Relaxed crystal structures

Ti10Sn3Sb3 (P-62m), relaxed in r2SCAN:
{"group": "P-62m", "cell": {"a": 8.043, "c": 5.4}, "sites": [["Ti", "3f", 0.2577, 0, 0], ["Ti", "3g", 0.7787, 0, 0.5], ["Ti", "4h", "1/3", "2/3", 0.2475], ["Sn", "3f", 0.6169, 0, 0], ["Sb", "3g", 0.3976, 0, 0.5]]}
